Crystal record: Al3GaGe4Se4 (C2/m)

Al3GaGe4Se4 was derived from GaGeSe (R-3m; itself a constructed crystal) by replacing 75% of the Ga by Al in an ordered pattern, then rearranging the Al and Ga atoms into a pattern of space group C2/m.

How was it computed?
HSE06+D3: hybrid DFT (VASP), gave the structure
r2SCAN+D3(BJ): meta-GGA DFT (our DFT code), relaxed for itself
DD-r2SCANH: dielectric-dependent hybrid DFT (our DFT code), at the HSE06+D3 geometry

Computing times, on virtual CPUs of a shared AMD EPYC server
Method | k-points | One run
HSE06+D3 (VASP) | 2×2×2 | not given
r2SCAN+D3(BJ) (our DFT code) | 3×3×2 | 56 s on 2 CPUs
r2SCAN+D3(BJ) (GPAW) | 3×3×2 | not given
DD-r2SCANH (our DFT code) | 2×2×1 | 60 s on 2 CPUs
One run is the wall time to compute the 24-atom cell from scratch, at fixed geometry with those k-points, plus any analysis of its bands, orbitals and charges, which differs between methods. One run of DD-r2SCANH (our DFT code) leaves out the run for its permittivity. Semilocal runs correct the energies, forces and stresses of HSE06+D3 (VASP) for a coarse k-mesh, and a single run's time leaves them out.

HSE06+D3 (VASP): In tests on layered crystals, this functional mostly had a layer's own lattice within 1%, but put the layers 2 to 3% too far apart. DD-r2SCANH is a dielectric-dependent global hybrid on r2SCAN, whose share of exact exchange is 1/ε∞. By the cell's electronic permittivity in r2SCAN, 1/ε∞ is 13.4%. The HSE06+D3 k-mesh is coarse, which can put its gap about 0.05 eV off.

What does the calculation predict?
Property | Method and value
Band gap (eV) | HSE06+D3 gives 1.20, r2SCAN+D3(BJ) gives 0.89, DD-r2SCANH gives 1.44
Formation energy (eV/atom) | r2SCAN+D3(BJ) gives −0.541
Volume per atom (Å³) | HSE06+D3 gives 24.98, r2SCAN+D3(BJ) gives 24.14
Harmonic-mean electron mass (m_e) | r2SCAN+D3(BJ) gives 0.240

In HSE06+D3 the gap is direct in this ordered cell; the valence edge is mainly Ge p. rVV10 in the program VASP disagrees on the band gap, giving 0.17 eV. LDA in our DFT code disagrees on the harmonic-mean electron mass, giving 0.117 m_e.

What is known of its stability?
At 0 K, rVV10 in our DFT code finds no imaginary vibration at the zone centre.

Where are the atoms?
Monoclinic, C2/m (No. 12), with a = 13.411 Å, b = 7.741 Å, c = 12.389 Å, β = 111.2°
Al 8j (0.2491, 0.248, 0.2471), 4i (0.4978, 0, 0.2472)
Ga 4i (0.0024, 0, 0.2568)
Ge 8j (0.1807, 0.254, 0.5402), 4i (0.4309, 0, 0.5405), 4i (0.0742, 0, 0.4676)
Se 4i (0.1348, 0, 0.1559), 4i (0.6356, 0, 0.1578), 8j (0.3852, 0.250, 0.1569)